Relaxed surfaces of NiWP (P-62m)

Miller indices refer to the conventional cell with roughly a = 5.8 Å, c = 3.7 Å. A slab's termination, or an adsorbate's site, needn't be the most stable one. Unless it was free, the lattice is the bulk crystal's, which may come from another functional.

A (11-21) slab (12 Ni, 12 P and 12 W atoms), relaxed in r2SCAN with the first 18 atoms held:
36
Lattice="6.9094 0 0 -0.3706 6.8994 0 0 0 22.7764" pbc="T T F"
Ni 1.443 1.522 9.679
P 3.084 3.254 9.666
W 6.146 6.485 10.059
Ni 5.339 3.791 10.234
Ni 3.499 5.534 10.234
W 4.09 1.294 10.618
W 1.073 4.153 10.618
P 6.539 2.039 10.814
P 1.686 6.639 10.814
Ni 3.499 3.692 11.975
P 5.14 5.424 11.962
W 1.663 1.755 12.355
Ni 5.925 0.804 12.53
Ni 0.486 5.96 12.53
W 6.146 3.464 12.914
W 3.129 6.323 12.914
P 4.112 1.909 13.11
P 1.686 4.209 13.11
P 1.053 1.111 7.421
Ni 6.04 6.373 7.52
Ni 3.274 1.689 7.928
Ni 1.511 3.36 7.928
W 4.059 4.283 7.913
P 6.564 4.419 8.257
P 4.06 6.792 8.257
W 5.869 1.977 8.422
W 1.659 5.967 8.422
P 0.705 0.744 14.424
Ni 5.612 5.922 14.412
W 3.75 3.957 14.609
Ni 2.902 1.287 14.812
Ni 1.129 2.966 14.812
W 5.505 1.843 14.998
W 1.545 5.596 14.998
P 6.253 4.075 15.508
P 3.733 6.463 15.508

A (11-21) slab (12 Ni, 12 P and 12 W atoms), relaxed in r2SCAN with the first 18 atoms held:
36
Lattice="6.9094 0 0 -0.3706 6.8994 0 0 0 22.7764" pbc="T T F"
P 1.053 1.111 6.171
Ni 6.04 6.373 6.27
Ni 3.274 1.689 6.678
Ni 1.511 3.36 6.678
W 4.059 4.283 6.663
P 6.564 4.419 7.007
P 4.06 6.792 7.007
W 5.869 1.977 7.172
W 1.659 5.967 7.172
Ni 1.443 1.522 8.429
P 3.084 3.254 8.416
W 6.146 6.485 8.809
Ni 5.339 3.791 8.984
Ni 3.499 5.534 8.984
W 4.09 1.294 9.368
W 1.073 4.153 9.368
P 6.539 2.039 9.564
P 1.686 6.639 9.564
P 5.157 5.441 10.705
Ni 3.489 3.681 10.759
W 1.628 1.718 11.12
Ni 5.931 0.815 11.267
Ni 0.496 5.966 11.267
W 6.138 3.491 11.693
W 3.157 6.317 11.693
P 4.018 1.846 11.806
P 1.628 4.111 11.806
P 0.668 0.705 13.178
Ni 5.587 5.896 13.162
W 3.712 3.917 13.359
Ni 2.859 1.246 13.587
Ni 1.091 2.922 13.587
W 5.446 1.828 13.7
W 1.534 5.537 13.7
P 6.215 4.042 14.275
P 3.703 6.423 14.275

A (11-21) slab (12 Ni, 12 P and 12 W atoms), relaxed in r2SCAN with the first 18 atoms held:
36
Lattice="6.9094 0 0 -0.3706 6.8994 0 0 0 22.7764" pbc="T T F"
P 6.253 4.075 6.019
P 3.733 6.463 6.019
W 5.505 1.843 6.529
W 1.545 5.596 6.529
Ni 2.902 1.287 6.714
Ni 1.129 2.966 6.714
W 3.75 3.957 6.918
P 0.705 0.744 7.103
Ni 5.612 5.922 7.114
P 4.112 1.909 8.416
P 1.686 4.209 8.416
W 6.146 3.464 8.613
W 3.129 6.323 8.613
Ni 5.925 0.804 8.996
Ni 0.486 5.96 8.996
W 1.663 1.755 9.171
Ni 3.499 3.692 9.552
P 5.14 5.424 9.564
P 6.542 2.057 10.711
P 1.704 6.643 10.711
W 4.115 1.283 10.935
W 1.06 4.178 10.935
Ni 5.387 3.844 11.299
Ni 3.55 5.585 11.299
W 6.126 6.464 11.434
Ni 1.428 1.507 11.815
P 3.06 3.228 11.814
W 5.853 1.971 13.096
W 1.655 5.95 13.096
P 6.554 4.406 13.28
P 4.048 6.781 13.28
Ni 3.259 1.678 13.587
Ni 1.501 3.344 13.587
W 4.036 4.258 13.583
Ni 6.033 6.366 13.987
P 1.043 1.101 14.084

A (11-21) slab with H2O added as an adsorbate (2 H, 12 Ni, 1 O, 12 P and 12 W atoms), relaxed in r2SCAN with the first 18 atoms held:
39
Lattice="6.9094 0 0 -0.3706 6.8994 0 0 0 22.7764" pbc="T T F"
P 6.253 4.075 6.019
P 3.733 6.463 6.019
W 5.505 1.843 6.529
W 1.545 5.596 6.529
Ni 2.902 1.287 6.714
Ni 1.129 2.966 6.714
W 3.75 3.957 6.918
P 0.705 0.744 7.103
Ni 5.612 5.922 7.114
P 4.112 1.909 8.416
P 1.686 4.209 8.416
W 6.146 3.464 8.613
W 3.129 6.323 8.613
Ni 5.925 0.804 8.996
Ni 0.486 5.96 8.996
W 1.663 1.755 9.171
Ni 3.499 3.692 9.552
P 5.14 5.424 9.564
P 6.537 2.06 10.71
P 1.704 6.637 10.711
W 4.104 1.288 10.931
W 1.068 4.166 10.932
Ni 5.384 3.847 11.304
Ni 3.552 5.582 11.302
W 6.123 6.46 11.437
Ni 1.421 1.498 11.809
P 3.07 3.238 11.854
W 5.845 1.961 13.087
W 1.648 5.942 13.092
P 6.545 4.42 13.269
P 4.063 6.77 13.268
Ni 3.239 1.637 13.57
Ni 1.461 3.319 13.564
W 4.056 4.281 13.633
Ni 6.054 6.387 14.002
P 1.047 1.104 14.092
O 3.865 4.069 15.883
H 4.044 3.119 15.965
H 2.9 4.138 15.962

A (11-21) slab with H2O added as an adsorbate (2 H, 12 Ni, 1 O, 12 P and 12 W atoms), relaxed in r2SCAN with the first 18 atoms held:
39
Lattice="6.9094 0 0 -0.3706 6.8994 0 0 0 22.7764" pbc="T T F"
P 1.053 1.111 6.171
Ni 6.04 6.373 6.27
Ni 3.274 1.689 6.678
Ni 1.511 3.36 6.678
W 4.059 4.283 6.663
P 6.564 4.419 7.007
P 4.06 6.792 7.007
W 5.869 1.977 7.172
W 1.659 5.967 7.172
Ni 1.443 1.522 8.429
P 3.084 3.254 8.416
W 6.146 6.485 8.809
Ni 5.339 3.791 8.984
Ni 3.499 5.534 8.984
W 4.09 1.294 9.368
W 1.073 4.153 9.368
P 6.539 2.039 9.564
P 1.686 6.639 9.564
Ni 3.49 3.693 10.749
P 5.159 5.438 10.708
W 1.63 1.736 11.115
Ni 5.946 0.796 11.247
Ni 0.531 5.962 11.309
W 6.141 3.478 11.682
W 3.172 6.319 11.715
P 4.031 1.861 11.781
P 1.627 4.118 11.828
P 0.669 0.699 13.14
Ni 5.592 5.871 13.156
W 3.645 3.958 13.353
Ni 2.86 1.273 13.563
Ni 1.067 2.911 13.606
W 5.439 1.773 13.663
W 1.549 5.543 13.81
P 6.155 3.992 14.254
P 3.74 6.469 14.275
O 1.023 6.089 15.93
H 1.469 0.15 16.031
H 0.092 5.859 16.068

A (11-21) slab with NH3 added as an adsorbate (3 H, 1 N, 12 Ni, 12 P and 12 W atoms), relaxed in r2SCAN with the first 18 atoms held:
40
Lattice="6.9094 0 0 -0.3706 6.8994 0 0 0 22.7764" pbc="T T F"
P 6.253 4.075 6.019
P 3.733 6.463 6.019
W 5.505 1.843 6.529
W 1.545 5.596 6.529
Ni 2.902 1.287 6.714
Ni 1.129 2.966 6.714
W 3.75 3.957 6.918
P 0.705 0.744 7.103
Ni 5.612 5.922 7.114
P 4.112 1.909 8.416
P 1.686 4.209 8.416
W 6.146 3.464 8.613
W 3.129 6.323 8.613
Ni 5.925 0.804 8.996
Ni 0.486 5.96 8.996
W 1.663 1.755 9.171
Ni 3.499 3.692 9.552
P 5.14 5.424 9.564
P 6.537 2.059 10.711
P 1.705 6.638 10.711
W 4.102 1.292 10.93
W 1.07 4.165 10.93
Ni 5.385 3.847 11.301
Ni 3.552 5.584 11.301
W 6.122 6.46 11.437
Ni 1.42 1.499 11.807
P 3.072 3.241 11.866
W 5.847 1.965 13.088
W 1.646 5.946 13.088
P 6.549 4.429 13.268
P 4.07 6.778 13.269
Ni 3.237 1.635 13.565
Ni 1.459 3.322 13.564
W 4.074 4.298 13.644
Ni 6.06 6.396 14.009
P 1.05 1.11 14.101
N 3.929 4.148 15.889
H 3.247 3.43 16.109
H 4.818 3.89 16.301
H 3.622 5.024 16.299

A (11-21) slab with NH3 added as an adsorbate (3 H, 1 N, 12 Ni, 12 P and 12 W atoms), relaxed in r2SCAN with the first 18 atoms held:
40
Lattice="6.9094 0 0 -0.3706 6.8994 0 0 0 22.7764" pbc="T T F"
P 1.053 1.111 6.171
Ni 6.04 6.373 6.27
Ni 3.274 1.689 6.678
Ni 1.511 3.36 6.678
W 4.059 4.283 6.663
P 6.564 4.419 7.007
P 4.06 6.792 7.007
W 5.869 1.977 7.172
W 1.659 5.967 7.172
Ni 1.443 1.522 8.429
P 3.084 3.254 8.416
W 6.146 6.485 8.809
Ni 5.339 3.791 8.984
Ni 3.499 5.534 8.984
W 4.09 1.294 9.368
W 1.073 4.153 9.368
P 6.539 2.039 9.564
P 1.686 6.639 9.564
Ni 3.494 3.692 10.746
P 5.16 5.438 10.708
W 1.628 1.738 11.117
Ni 5.946 0.795 11.248
Ni 0.533 5.965 11.315
W 6.141 3.477 11.68
W 3.175 6.319 11.714
P 4.033 1.863 11.78
P 1.631 4.123 11.824
P 0.674 0.703 13.152
Ni 5.588 5.874 13.155
W 3.633 3.966 13.355
Ni 2.868 1.28 13.556
Ni 1.073 2.917 13.599
W 5.446 1.776 13.663
W 1.541 5.55 13.833
P 6.157 3.996 14.24
P 3.74 6.473 14.277
N 1.022 6.118 15.962
H 0.015 6.209 16.064
H 1.827 0.098 16.223
H 1.335 5.396 16.602
